Relaxed structures: Fm-3m LaTe(100) on Fm-3m Cu(111)

4 cells of LaTe(100) on 14 of Cu(111), with [011] along [1-21]; the film is strained by −3.4% and −4.4% in the plane and +0.8% along its normal. The learned potential PET-MAD placed the film on the substrate, for up to three pairs of terminations. DFT then relaxed up to 6 Å on each side of the interface, with the rest of the substrate held and the rest of the film rigid, and the same atoms of each slab alone.

The interface (84 Cu, 16 La and 16 Te atoms), relaxed in r2SCAN+rVV10:
116
Lattice="0 4.3716 0 -17.6675 0 0 0 0 38.4" pbc="T T F"
Cu -16.405 0.724 7.52
Cu -13.881 0.724 7.52
Cu -11.357 0.724 7.52
Cu -8.833 0.724 7.52
Cu -6.309 0.724 7.52
Cu -3.785 0.724 7.52
Cu -1.261 0.724 7.52
Cu -15.143 2.909 7.52
Cu -12.619 2.909 7.52
Cu -10.095 2.909 7.52
Cu -7.571 2.909 7.52
Cu -5.047 2.909 7.52
Cu -2.523 2.909 7.52
Cu 0.001 2.909 7.52
Cu -15.144 1.452 9.547
Cu -12.62 1.452 9.547
Cu -10.096 1.452 9.547
Cu -7.572 1.452 9.547
Cu -5.048 1.452 9.547
Cu -2.524 1.452 9.547
Cu 0 1.452 9.547
Cu -16.406 3.638 9.547
Cu -13.882 3.638 9.547
Cu -11.358 3.638 9.547
Cu -8.834 3.638 9.547
Cu -6.31 3.638 9.547
Cu -3.786 3.638 9.547
Cu -1.262 3.638 9.547
Cu -17.663 0.002 11.58
Cu -15.139 0.002 11.58
Cu -12.615 0.002 11.58
Cu -10.091 0.002 11.58
Cu -7.567 0.002 11.58
Cu -5.043 0.002 11.58
Cu -2.519 0.002 11.58
Cu -16.401 2.188 11.58
Cu -13.877 2.188 11.58
Cu -11.353 2.188 11.58
Cu -8.829 2.188 11.58
Cu -6.305 2.188 11.58
Cu -3.781 2.188 11.58
Cu -1.257 2.188 11.58
Cu -16.402 0.731 13.629
Cu -13.877 0.739 13.637
Cu -11.352 0.731 13.63
Cu -8.827 0.735 13.638
Cu -6.305 0.731 13.636
Cu -3.781 0.731 13.636
Cu -1.26 0.735 13.638
Cu -15.137 2.915 13.617
Cu -12.616 2.915 13.617
Cu -10.087 2.916 13.617
Cu -7.566 2.911 13.623
Cu -5.043 2.917 13.621
Cu -2.52 2.911 13.622
Cu 0 2.916 13.617
Cu -16.398 3.627 15.64
Cu -11.356 3.627 15.641
Cu -13.877 3.651 15.643
Cu -17.655 1.482 15.674
Cu -15.152 1.478 15.681
Cu -12.602 1.478 15.681
Cu -10.098 1.482 15.674
Cu -7.561 1.472 15.697
Cu -5.043 1.482 15.675
Cu -2.526 1.472 15.697
Cu -8.817 3.646 15.651
Cu -6.316 3.636 15.655
Cu -3.771 3.636 15.655
Cu -1.269 3.646 15.651
Cu -17.649 4.357 17.62
Cu -10.105 4.357 17.619
Cu -5.043 4.359 17.616
Cu -13.877 2.173 17.727
Cu -15.158 4.354 17.657
Cu -12.597 4.354 17.66
Cu -7.563 4.353 17.723
Cu -2.524 4.353 17.721
Cu -8.84 2.174 17.758
Cu -6.292 2.174 17.81
Cu -3.794 2.174 17.812
Cu -1.247 2.174 17.756
Cu -16.406 2.172 17.866
Cu -11.348 2.172 17.865
La -13.89 4.365 20.265
La -9.486 4.362 20.31
La -5.056 4.359 20.34
La -0.626 4.362 20.308
Te -16.09 2.175 21.095
Te -11.69 2.175 21.094
Te -7.272 2.174 21.076
Te -2.841 2.174 21.076
Te -13.891 4.347 24.135
Te -9.473 4.347 24.122
Te -5.057 4.348 24.112
Te -0.641 4.347 24.122
La -16.101 2.161 24.288
La -11.681 2.161 24.288
La -7.265 2.162 24.283
La -2.85 2.162 24.283
Te -16.099 2.162 27.418
Te -11.682 2.162 27.418
Te -7.265 2.162 27.418
Te -2.848 2.162 27.418
La -13.892 4.347 27.643
La -9.475 4.347 27.643
La -5.058 4.347 27.643
La -0.641 4.347 27.643
La -16.1 2.166 30.521
La -11.683 2.166 30.521
La -7.266 2.166 30.521
La -2.849 2.166 30.521
Te -13.892 4.351 31.039
Te -9.475 4.351 31.039
Te -5.058 4.351 31.039
Te -0.641 4.351 31.039

The strained slab of Fm-3m LaTe(100) alone (16 La and 16 Te atoms), relaxed in r2SCAN+rVV10:
32
Lattice="0 4.3716 0 -17.6675 0 0 0 0 24" pbc="T T F"
Te -16.103 2.142 6.759
Te -11.686 2.142 6.758
Te -7.269 2.142 6.759
Te -2.853 2.142 6.759
La -13.895 4.328 7.385
La -9.478 4.328 7.385
La -5.061 4.328 7.385
La -0.644 4.328 7.385
La -16.103 2.141 10.114
La -11.686 2.141 10.113
La -7.269 2.141 10.114
La -2.852 2.141 10.114
Te -13.894 4.327 10.549
Te -9.477 4.327 10.549
Te -5.061 4.327 10.549
Te -0.644 4.327 10.549
Te -16.102 2.141 13.53
Te -11.685 2.141 13.53
Te -7.269 2.141 13.53
Te -2.852 2.141 13.53
La -13.895 4.326 13.755
La -9.478 4.326 13.755
La -5.061 4.326 13.755
La -0.645 4.326 13.755
La -16.103 2.144 16.633
La -11.687 2.144 16.633
La -7.27 2.144 16.633
La -2.853 2.144 16.633
Te -13.896 4.329 17.151
Te -9.479 4.329 17.151
Te -5.062 4.329 17.151
Te -0.645 4.329 17.151
